Relaxed structures from a DFT study of interstitial Si near the interface of SiO2 on Si3N4

They can include metastable forms and reference structures, such as a clean host or a free molecule. Learned potentials proposed many of the starting structures, and made any amorphous part.

A periodic cell (H11N81O75Si98, charge +2), relaxed in r2SCAN:
265
Lattice="11.3 0 0 0 11.3 0 0.0291 0.0511 25.4063" pbc="T T T"
O 6.267 10.106 0.149
Si 6.79 8.567 0.218
Si 3.145 9.702 0.309
O 9.005 5.742 0.357
N 1.748 6.438 0.373
N 10.669 7.81 0.419
O 10.369 10.438 0.494
Si 9.538 2.111 0.773
O 4.891 5.883 0.772
N 4.105 8.33 0.817
N 1.584 9.263 0.884
Si 6.027 4.762 1.02
Si 1.12 1.889 1.132
N 3.702 11.104 1.117
N 8.19 2.96 1.246
O 10.926 2.952 1.341
Si 3.397 3.776 1.342
Si 5.434 10.844 1.282
Si 9.95 6.559 1.366
N 6.161 0.982 1.626
O 2.519 2.428 1.663
N 5.014 3.473 1.704
N 6.548 7.905 1.804
N 9.164 0.773 1.928
Si 1.528 6.104 2.002
Si 10.498 11.001 2.021
Si 7.654 1.5 2.116
N 11.174 5.523 2.069
H 10.542 8.841 2.104
N 0.602 0.725 2.238
N 7.073 5.223 2.328
N 2.628 4.867 2.395
Si 4.965 8.353 2.375
Si 1.386 9.123 2.585
Si 5.419 2.121 2.718
Si 7.901 3.813 2.73
Si 10.843 4.023 2.752
N 9.086 7.205 2.771
N 5.152 9.994 2.811
Si 7.376 6.85 2.862
N 10.833 9.406 2.923
Si 3.728 10.984 2.922
N 1.647 7.512 3.023
N 6.974 2.504 3.412
H 3.8 6.66 3.449
N 9.38 3.849 3.605
N 2.34 10.159 3.553
N 4.244 1.241 3.654
N 0.775 3.273 3.662
N 4.409 7.424 3.72
Si 0.706 1.554 3.871
Si 2.206 4.2 3.913
H 9.669 1.677 4.049
Si 9.96 7.913 4.112
N 10.436 1.129 4.403
N 6.879 6.973 4.507
Si 1.477 7.097 4.736
N 2.138 5.584 4.832
N 11.114 6.899 4.773
N 1.947 1.103 4.952
N 3.302 3.518 5.023
Si 3.511 1.866 5.157
H 7.499 2.424 5.178
Si 5.305 7.114 5.172
Si 1.932 10.675 5.181
Si 9.213 3.919 5.366
N 9.036 8.171 5.565
N 0.339 10.368 5.688
N 8.947 5.52 5.753
Si 7.936 6.818 5.821
Si 10.3 0.315 5.853
N 8.179 2.675 5.905
Si 3.243 5.003 5.988
N 4.829 5.64 6.02
H 0.218 3.52 6.147
N 2.108 7.767 6.187
N 3.194 10.191 6.238
N 10.664 4.033 6.321
Si 10.581 6.073 6.304
N 8.924 10.783 6.349
N 5.21 8.297 6.477
H 5.642 10.719 6.465
N 4.235 1.587 6.694
Si 3.529 8.566 6.809
Si 9.279 9.173 6.927
Si 4.37 11.192 7.002
N 10.855 0.9 7.306
N 7.065 6.611 7.299
N 2.348 5.236 7.448
Si 5.857 5.31 7.413
Si 0.411 10.639 7.411
Si 7.561 2.531 7.521
N 6.163 3.585 7.607
Si 1.899 6.881 7.759
Si 6.422 8.162 7.845
N 7.764 9.219 7.833
Si 8.023 10.964 7.838
N 6.859 0.944 7.944
N 10.789 9.297 7.969
Si 4.774 2.608 8.117
Si 10.434 3.797 8.148
N 1.708 0.194 8.152
N 0.733 3.152 8.252
N 3.292 7.75 8.326
N 9.054 2.784 8.434
Si 0.64 1.493 8.456
Si 2.057 4.113 8.685
N 4.293 10.903 8.722
N 3.37 3.148 8.905
N 5.02 5.587 8.855
N 0.775 7.067 9.068
N 8.967 11.263 9.221
Si 5.733 0.433 9.28
N 10.351 4.944 9.406
Si 0.297 8.675 9.363
Si 4.388 7.052 9.462
N 5.713 8.18 9.461
Si 2.671 11 9.474
Si 9.478 1.568 9.623
H 5.408 5.035 9.613
N 5.189 1.928 9.742
H 9.411 5.146 9.722
N 1.747 9.611 9.909
N 11.163 1.335 9.992
N 1.751 4.83 10.21
Si 0.337 5.806 10.2
N 6.557 10.697 10.302
Si 3.646 2.348 10.452
N 2.479 1.047 10.665
Si 8.129 11.258 10.713
N 10.942 8.761 10.937
Si 5.95 9.179 10.852
N 8.502 1.674 11.004
N 3.918 6.524 11.04
H 8.854 7.099 11.019
Si 0.707 0.919 11.416
Si 2.984 5.053 11.389
Si 1.227 9.266 11.512
N 3.72 3.51 11.748
N 11.207 6.29 11.825
Si 10.014 7.587 11.783
O 7.128 8.795 11.933
N 4.535 9.212 11.905
Si 3.819 7.677 12.327
N 1.01 10.739 12.306
N 8.765 10.836 12.261
N 2.087 8.051 12.415
Si 9.133 1.253 12.531
N 10.841 1.662 12.619
O 2.276 5.455 12.803
O 5.65 4.769 12.949
Si 1.19 6.65 12.944
Si 7.505 9.986 13.027
N 6.146 11.103 13.046
Si 4.578 3.57 13.3
N 9.648 8.191 13.341
Si 4.667 10.28 13.324
O 3.317 11.165 13.538
O 5.448 2.268 13.625
H 10.236 8.99 13.561
O 8.084 1.697 13.71
N 4.692 7.083 13.764
Si 1.755 10.795 13.839
Si 6.048 5.992 13.933
O 7.491 6.783 13.906
Si 6.555 1.181 13.991
Si 0.169 1.941 14.165
O 1.264 3.116 14.204
O 0.851 6.919 14.516
Si 8.448 7.965 14.545
O 0.955 0.608 14.656
O 3.655 3.775 14.663
O 1.55 9.463 14.697
N 7.619 9.476 14.671
N 4.89 9.568 14.9
O 10.306 2.249 15.22
O 6.222 5.182 15.34
Si 4.544 7.944 15.261
O 6.433 0.553 15.499
Si 2.296 3.313 15.455
Si 1.551 8.05 15.47
Si 6.32 10.211 15.648
O 3.07 7.657 15.843
O 9.139 7.768 15.989
O 2.448 1.891 16.284
O 5.647 7.412 16.355
O 1.558 4.381 16.482
Si 6.34 5.977 16.739
Si 10.255 2.012 16.813
O 10.517 5.779 16.843
O 0.817 8.25 16.888
O 8.748 1.581 17.137
O 0.079 0.951 17.262
Si 9.316 6.777 17.251
O 6.152 9.961 17.252
Si 1.686 0.901 17.386
Si 0.236 4.666 17.419
O 7.834 6.101 17.364
O 1.97 10.576 17.507
O 10.62 3.358 17.601
O 5.476 5.126 17.773
Si 1.208 9.257 18.11
O 4.652 2.786 18.44
Si 7.962 1.779 18.523
O 7.264 3.24 18.612
Si 5.813 10.766 18.621
O 6.825 0.691 18.706
O 9.692 7.482 18.682
O 4.359 0.157 18.796
O 2.228 1.569 18.767
Si 5.787 3.897 18.758
O 11.086 9.704 18.763
O 0.639 5.111 18.912
Si 3.791 1.629 19.176
O 2.063 8.382 19.215
Si 9.974 8.827 19.551
O 9.05 1.449 19.673
O 8.544 9.54 19.783
O 6.006 9.812 19.929
O 5.7 4.577 20.219
O 3.779 6.509 20.234
Si 0.695 4.968 20.511
Si 2.462 7.441 20.486
O 3.841 2.062 20.742
O 1.748 3.777 20.828
Si 7.339 9.807 20.843
O 1.268 6.428 20.981
Si 4.779 5.556 21.102
O 10.58 8.739 21.08
Si 8.919 0.961 21.202
O 10.565 4.558 21.247
O 7.635 11.287 21.49
O 10.208 0.076 21.628
Si 3.063 3.198 21.573
O 2.853 8.429 21.735
O 8.855 2.39 21.98
O 3.933 4.499 22.015
O 5.734 6.482 22.005
O 7.226 8.68 22.018
Si 10.808 9.97 22.127
Si 9.939 3.533 22.368
O 1.085 10.262 22.394
O 2.576 2.45 22.924
O 11.182 2.657 22.911
Si 6.749 7.375 22.86
Si 2.146 9.184 22.952
O 8.043 6.482 23.311
O 10.109 9.509 23.527
Si 1.253 2.954 23.655
O 9.248 4.262 23.657
O 1.301 4.62 23.78
O 1.231 8.121 23.799
O 3.581 6.5 23.994
O 3.162 9.806 24.078
Si 8.269 5.302 24.398
N 6.017 7.751 24.378
Si 2.445 5.469 24.575
H 9.829 1.73 24.817
O 1.135 1.964 24.965
O 6.847 4.722 24.986
Si 4.61 7.136 25.107
Si 9.873 9.194 25.066
O 3.218 4.189 25.211
O 8.369 8.761 25.309
Si 1.032 7.949 25.378

A periodic cell (H11N81O75Si98, charge +2), relaxed in r2SCAN:
265
Lattice="11.3 0 0 0 11.3 0 0.0291 0.0511 25.4063" pbc="T T T"
O 6.307 10.173 0.123
Si 6.87 8.648 0.203
N 1.785 6.471 0.313
Si 3.217 9.753 0.276
O 10.501 10.607 0.314
O 8.991 5.906 0.362
N 10.724 7.884 0.411
Si 9.633 2.278 0.704
O 4.999 5.94 0.79
N 4.182 8.38 0.784
N 1.678 9.281 0.853
O 11.09 2.962 0.957
Si 1.16 2.026 1.053
Si 6.127 4.815 1.085
N 3.783 11.167 1.075
Si 3.489 3.835 1.312
Si 5.521 10.937 1.272
N 8.321 3.122 1.355
Si 10.008 6.636 1.372
N 6.287 1.055 1.654
O 2.556 2.555 1.692
N 5.095 3.527 1.746
N 9.273 0.885 1.849
N 6.621 7.987 1.795
Si 1.521 6.137 1.927
Si 10.622 11.135 1.869
N 11.192 5.525 2
Si 7.792 1.609 2.119
N 0.679 0.893 2.222
N 2.716 4.978 2.317
Si 5.02 8.431 2.333
N 7.102 5.306 2.455
Si 1.301 9.203 2.54
Si 5.526 2.172 2.748
Si 8.025 3.918 2.846
N 10.982 9.782 2.85
N 5.204 10.062 2.788
Si 7.382 6.963 2.911
N 9.143 7.142 2.872
H 10.271 9.059 2.893
Si 3.759 11.024 2.861
N 1.462 7.549 3.05
Si 10.977 4.637 3.445
H 3.625 6.869 3.405
N 7.082 2.562 3.476
N 2.383 10.186 3.494
N 4.306 1.264 3.636
N 4.378 7.493 3.65
Si 0.704 1.707 3.815
N 0.866 3.444 3.755
N 9.492 3.896 3.815
Si 2.379 4.245 3.814
H 9.72 1.901 4.105
N 10.464 1.33 4.474
Si 9.653 6.777 4.488
N 6.79 7.448 4.549
N 2.397 5.667 4.717
N 11.142 6.013 4.662
Si 1.336 6.928 4.677
N 1.946 1.149 4.907
N 3.432 3.521 4.964
Si 3.52 1.858 5.087
N 8.418 5.641 5.119
Si 5.206 7.228 5.118
Si 1.886 10.721 5.061
H 7.561 2.532 5.217
Si 9.03 4.161 5.504
N 0.317 10.411 5.652
Si 10.286 0.321 5.771
N 9.255 7.848 5.798
Si 3.312 4.973 5.911
Si 7.74 6.945 5.876
N 8.152 2.812 6.032
N 4.857 5.67 5.987
N 1.826 7.699 6.189
N 3.045 10.145 6.236
N 8.912 10.718 6.28
H 10.981 4.971 6.436
H 5.545 10.679 6.403
N 5.015 8.263 6.56
N 4.165 1.535 6.683
Si 3.316 8.53 6.794
N 10.106 4.705 6.911
Si 9.269 9.118 6.883
Si 4.27 11.128 6.953
N 10.754 0.854 7.317
N 2.254 5.139 7.335
Si 0.38 10.636 7.345
Si 5.773 5.284 7.397
N 6.975 6.58 7.36
Si 7.461 2.509 7.573
N 6.059 3.552 7.646
Si 1.822 6.763 7.664
N 7.659 9.181 7.717
Si 7.971 10.912 7.749
Si 6.288 8.153 7.845
N 6.809 0.893 7.918
N 10.764 9.293 7.937
Si 4.67 2.537 8.08
N 1.643 0.174 8.159
N 0.592 3.137 8.261
Si 10.295 3.693 8.284
Si 9.823 6.386 8.262
N 3.091 7.666 8.341
Si 0.551 1.447 8.433
N 8.951 2.714 8.552
Si 1.984 4.059 8.617
N 4.222 10.826 8.686
N 4.875 5.542 8.815
N 0.397 6.855 8.814
N 3.261 3.069 8.891
Si 5.664 0.361 9.234
N 8.879 11.145 9.194
Si 0.223 8.656 9.304
Si 4.274 7.006 9.441
Si 2.615 10.937 9.444
N 5.583 8.147 9.454
Si 9.421 1.417 9.623
H 5.25 4.978 9.571
N 10.18 4.965 9.562
N 5.101 1.851 9.701
N 1.689 9.503 9.869
N 11.109 1.266 9.991
N 1.735 4.835 10.16
H 9.42 4.756 10.206
Si 0.313 5.715 10.306
N 6.467 10.633 10.284
Si 3.579 2.269 10.434
N 2.425 0.959 10.673
Si 8.046 11.155 10.695
Si 5.855 9.13 10.848
N 10.916 8.617 10.89
N 8.451 1.557 11.003
N 3.873 6.473 11.037
H 8.809 6.988 11.071
Si 0.66 0.833 11.412
Si 2.974 4.995 11.382
Si 1.189 9.171 11.488
N 3.682 3.446 11.72
Si 9.967 7.515 11.812
N 11.178 6.211 11.881
O 7.044 8.724 11.912
N 4.455 9.17 11.909
N 8.71 10.72 12.235
Si 3.788 7.621 12.333
N 0.959 10.635 12.284
N 2.042 7.962 12.392
Si 9.094 1.133 12.521
N 10.797 1.569 12.61
O 2.237 5.369 12.788
O 5.604 4.729 12.925
Si 1.182 6.58 12.989
Si 7.432 9.91 13.015
N 6.094 11.048 13.027
Si 4.549 3.515 13.284
N 9.628 8.141 13.348
Si 4.612 10.241 13.33
O 3.263 11.13 13.521
O 5.436 2.223 13.593
H 10.209 8.946 13.564
O 8.061 1.598 13.699
N 4.664 7.037 13.754
Si 1.712 10.721 13.827
Si 6.024 5.943 13.921
O 7.471 6.735 13.875
Si 6.521 1.118 13.979
Si 0.13 1.868 14.161
O 1.24 3.032 14.169
O 0.855 6.848 14.548
Si 8.411 7.917 14.55
O 0.892 0.517 14.639
O 3.62 3.725 14.629
O 1.56 9.374 14.666
N 7.564 9.416 14.656
N 4.846 9.531 14.9
O 10.278 2.202 15.212
O 6.214 5.137 15.32
Si 4.53 7.9 15.258
Si 2.262 3.258 15.433
O 6.39 0.502 15.482
Si 1.552 7.993 15.499
Si 6.282 10.164 15.661
O 3.07 7.587 15.855
O 9.125 7.744 15.976
O 2.434 1.834 16.236
O 5.675 7.386 16.306
O 1.526 4.331 16.448
Si 6.349 5.945 16.72
Si 10.243 1.987 16.817
O 10.518 5.771 16.822
O 0.816 8.224 16.896
O 8.745 1.542 17.139
O 0.086 0.945 17.257
O 7.841 6.068 17.336
Si 9.318 6.762 17.253
O 6.143 9.927 17.259
Si 1.691 0.876 17.382
Si 0.221 4.647 17.418
O 1.972 10.554 17.475
O 10.588 3.349 17.577
O 5.458 5.127 17.743
Si 1.216 9.246 18.115
O 4.668 2.782 18.353
Si 7.964 1.78 18.529
O 7.264 3.242 18.56
Si 5.824 10.757 18.632
O 6.831 0.686 18.687
O 2.254 1.565 18.736
Si 5.788 3.895 18.728
O 9.683 7.488 18.664
O 11.087 9.702 18.728
O 4.368 0.149 18.754
O 0.617 5.105 18.899
Si 3.824 1.634 19.129
O 2.093 8.389 19.197
Si 9.979 8.837 19.542
O 9.046 1.499 19.686
O 8.556 9.564 19.756
O 6.027 9.831 19.948
O 5.73 4.595 20.175
O 3.837 6.543 20.2
Si 0.749 4.967 20.506
Si 2.514 7.458 20.48
O 3.938 2.103 20.669
O 1.846 3.798 20.726
O 1.322 6.435 20.947
Si 7.377 9.837 20.851
O 10.61 8.741 21.046
Si 4.836 5.595 21.079
Si 8.969 0.992 21.222
O 10.661 4.54 21.29
Si 3.142 3.229 21.51
O 7.674 11.321 21.484
O 10.25 0.072 21.577
O 2.906 8.454 21.709
O 8.954 2.407 22.02
O 3.992 4.534 21.979
O 5.795 6.523 21.969
O 7.291 8.703 22.007
Si 10.849 9.971 22.108
O 1.129 10.275 22.335
Si 10.04 3.54 22.449
O 2.663 2.436 22.811
Si 6.814 7.395 22.854
Si 2.199 9.222 22.931
O 11.272 2.656 22.998
O 8.089 6.474 23.273
O 10.141 9.485 23.478
Si 1.401 2.914 23.661
O 9.336 4.313 23.702
O 1.448 4.597 23.739
O 1.284 8.16 23.763
O 3.678 6.541 23.988
O 3.223 9.852 24.038
Si 8.33 5.352 24.424
N 6.111 7.795 24.372
Si 2.542 5.493 24.548
H 9.508 1.85 24.743
O 1.502 1.872 24.909
O 6.926 4.751 25.035
Si 4.704 7.172 25.108
Si 9.962 9.289 25.06
O 3.368 4.237 25.174
Si 1.079 8 25.347
O 8.448 8.899 25.343

A periodic cell (H11N81O75Si98), relaxed in r2SCAN:
265
Lattice="11.3 0 0 0 11.3 0 0.0291 0.0511 25.4063" pbc="T T T"
O 6.265 10.119 0.128
Si 6.841 8.605 0.246
N 1.781 6.473 0.319
Si 3.173 9.716 0.313
O 10.49 10.564 0.302
O 8.961 5.88 0.358
N 10.68 7.843 0.411
Si 9.596 2.203 0.601
O 4.936 5.922 0.762
N 4.156 8.357 0.814
O 11.035 2.916 0.882
N 1.635 9.252 0.872
Si 1.113 1.995 1.005
Si 6.063 4.795 1.023
N 8.239 3.045 1.145
N 3.728 11.131 1.087
Si 3.431 3.816 1.283
Si 5.458 10.885 1.263
Si 9.979 6.592 1.397
N 6.204 1.021 1.555
O 2.513 2.524 1.622
N 5.042 3.498 1.667
N 9.22 0.841 1.769
N 6.603 7.948 1.835
N 11.199 5.495 1.944
Si 1.515 6.126 1.939
Si 10.587 11.101 1.864
Si 7.723 1.564 1.981
N 0.648 0.858 2.167
N 2.692 4.946 2.316
N 7.066 5.254 2.359
Si 5.003 8.398 2.376
Si 7.996 3.859 2.645
Si 1.273 9.17 2.57
Si 5.478 2.145 2.669
N 10.95 9.744 2.837
N 5.175 10.041 2.793
Si 7.368 6.876 2.932
N 9.12 7.021 2.915
Si 3.724 11.004 2.88
H 10.235 9.042 2.989
N 1.464 7.522 3.065
N 7.049 2.538 3.307
Si 10.952 4.594 3.376
H 3.601 6.88 3.481
N 2.355 10.16 3.507
N 4.276 1.258 3.611
N 9.438 3.84 3.554
N 0.846 3.392 3.689
N 4.392 7.468 3.697
Si 0.674 1.653 3.784
Si 2.353 4.216 3.825
H 9.653 1.625 3.941
N 10.436 1.153 4.362
N 11.159 5.944 4.6
Si 9.656 6.651 4.57
N 6.821 7.205 4.587
N 2.395 5.636 4.723
Si 1.314 6.88 4.709
N 1.919 1.114 4.883
N 3.391 3.492 4.98
Si 3.489 1.833 5.094
Si 1.864 10.685 5.095
H 7.179 2.483 5.197
Si 5.226 7.15 5.167
Si 9.034 3.808 5.261
N 8.57 5.43 5.299
N 0.316 10.356 5.687
Si 10.275 0.262 5.763
H 0.017 3.813 5.779
N 9.218 7.767 5.813
N 7.924 2.656 5.871
Si 7.792 6.735 5.95
Si 3.271 4.947 5.957
N 4.819 5.628 6.031
N 10.427 3.492 6.125
N 1.812 7.657 6.212
N 3.043 10.116 6.242
N 8.921 10.64 6.276
H 5.525 10.661 6.409
N 5.026 8.242 6.551
N 4.131 1.514 6.683
Si 3.314 8.493 6.796
Si 9.261 9.026 6.926
Si 4.254 11.109 6.969
N 10.752 0.844 7.281
N 2.26 5.135 7.384
Si 5.738 5.254 7.448
N 6.932 6.538 7.391
Si 0.349 10.623 7.392
Si 7.446 2.504 7.506
N 6.019 3.536 7.651
Si 1.789 6.744 7.731
Si 7.979 10.908 7.73
Si 10.306 3.856 7.782
Si 6.306 8.133 7.846
N 7.665 9.17 7.761
N 6.78 0.878 7.897
N 10.753 9.262 7.977
Si 4.64 2.535 8.091
N 1.617 0.199 8.17
N 0.556 3.2 8.289
N 3.1 7.665 8.345
Si 0.52 1.511 8.395
N 8.949 2.824 8.391
Si 9.829 6.055 8.527
Si 1.935 4.07 8.681
N 4.209 10.825 8.7
N 3.236 3.075 8.911
N 4.859 5.541 8.873
N 0.459 6.823 8.945
N 8.892 11.261 9.145
Si 5.664 0.367 9.22
Si 0.196 8.572 9.337
Si 2.588 10.948 9.446
Si 9.409 1.592 9.53
Si 4.28 7.03 9.457
N 5.598 8.163 9.462
H 5.266 5.003 9.631
N 5.084 1.846 9.707
N 1.678 9.508 9.884
N 11.089 1.312 9.96
N 10.118 5.05 10.039
N 1.753 4.831 10.254
N 6.502 10.668 10.279
Si 3.574 2.289 10.442
Si 0.299 5.68 10.486
Si 8.081 11.253 10.635
N 2.418 0.979 10.689
H 9.41 4.945 10.75
Si 5.908 9.162 10.835
N 8.452 1.664 10.947
N 10.926 8.611 10.948
N 3.896 6.533 11.07
H 8.823 6.973 11.332
Si 0.649 0.876 11.361
Si 3.007 5.043 11.412
Si 1.19 9.204 11.499
N 3.724 3.483 11.736
Si 10.038 7.517 11.933
O 7.088 8.782 11.929
N 4.517 9.222 11.916
N 11.286 6.274 12.08
N 8.738 10.822 12.19
Si 3.823 7.693 12.348
N 0.944 10.682 12.286
Si 9.11 1.236 12.453
N 2.103 8.063 12.472
N 10.813 1.644 12.581
O 2.364 5.45 12.864
O 5.63 4.812 12.955
Si 7.482 10.001 12.982
N 6.129 11.131 13.023
Si 1.296 6.654 13.088
Si 4.577 3.583 13.282
Si 4.653 10.308 13.31
N 9.699 8.231 13.443
O 3.287 11.171 13.507
O 5.474 2.307 13.617
O 8.096 1.693 13.661
H 10.282 9.033 13.658
N 4.697 7.12 13.798
Si 1.727 10.784 13.8
Si 6.052 6.027 13.946
O 7.499 6.83 13.94
Si 6.567 1.203 13.957
Si 0.146 1.937 14.12
O 1.24 3.12 14.174
O 0.936 0.61 14.614
O 3.649 3.773 14.646
Si 8.445 8.029 14.582
N 7.617 9.535 14.646
O 0.992 6.908 14.657
O 1.572 9.486 14.729
N 4.9 9.627 14.9
O 10.294 2.251 15.19
O 6.242 5.205 15.344
Si 4.59 8.004 15.283
Si 2.279 3.324 15.419
O 6.448 0.608 15.477
Si 1.625 8.107 15.555
Si 6.335 10.272 15.633
O 3.148 7.755 15.953
O 9.093 7.865 16.052
O 2.449 1.903 16.239
O 5.73 7.468 16.339
O 1.548 4.391 16.453
Si 6.384 6.018 16.733
Si 10.255 2.056 16.788
O 10.537 5.857 16.805
O 0.845 8.301 16.94
O 8.761 1.608 17.139
O 6.195 10.022 17.24
O 0.096 1.025 17.262
Si 9.334 6.831 17.266
Si 1.702 0.953 17.377
Si 0.231 4.719 17.389
O 7.875 6.105 17.366
O 10.582 3.43 17.541
O 1.975 10.634 17.519
O 5.497 5.199 17.765
Si 1.22 9.325 18.151
O 4.704 2.843 18.345
Si 7.993 1.833 18.535
O 7.3 3.3 18.596
Si 5.847 10.822 18.613
O 4.389 0.214 18.736
O 6.845 0.757 18.71
O 2.274 1.644 18.73
Si 5.819 3.956 18.734
O 9.713 7.523 18.695
O 11.083 9.768 18.762
O 0.611 5.161 18.883
Si 3.846 1.699 19.111
O 2.091 8.466 19.239
Si 9.986 8.876 19.563
O 9.079 1.507 19.681
O 8.555 9.586 19.78
O 6.029 9.88 19.925
O 5.729 4.638 20.189
O 3.824 6.588 20.203
Si 0.735 5.008 20.486
Si 2.5 7.501 20.495
O 3.95 2.164 20.654
O 1.836 3.841 20.702
O 1.307 6.471 20.942
Si 7.36 9.868 20.855
Si 4.824 5.637 21.081
O 10.614 8.764 21.063
Si 8.966 1.014 21.22
O 10.64 4.577 21.258
O 7.659 0.057 21.478
Si 3.128 3.273 21.492
O 10.23 0.086 21.612
O 2.883 8.475 21.741
O 8.932 2.441 21.992
O 3.972 4.576 21.971
O 5.781 6.563 21.967
O 7.248 8.744 22.018
Si 10.823 9.98 22.145
Si 10.021 3.575 22.42
O 1.101 10.288 22.386
O 2.642 2.468 22.78
O 11.258 2.686 22.94
Si 6.795 7.425 22.872
Si 2.163 9.217 22.971
O 8.083 6.513 23.267
O 10.085 9.463 23.483
Si 1.375 2.936 23.636
O 9.308 4.338 23.666
O 1.409 4.622 23.708
O 1.233 8.152 23.777
O 3.639 6.556 23.968
O 3.197 9.824 24.071
Si 8.299 5.367 24.41
N 6.082 7.778 24.389
Si 2.503 5.507 24.539
H 9.547 1.74 24.642
O 1.463 1.862 24.851
O 6.865 4.786 24.96
O 3.311 4.235 25.142
Si 4.659 7.172 25.109
Si 9.927 9.251 25.072
Si 1.036 7.981 25.369
O 8.411 8.874 25.355
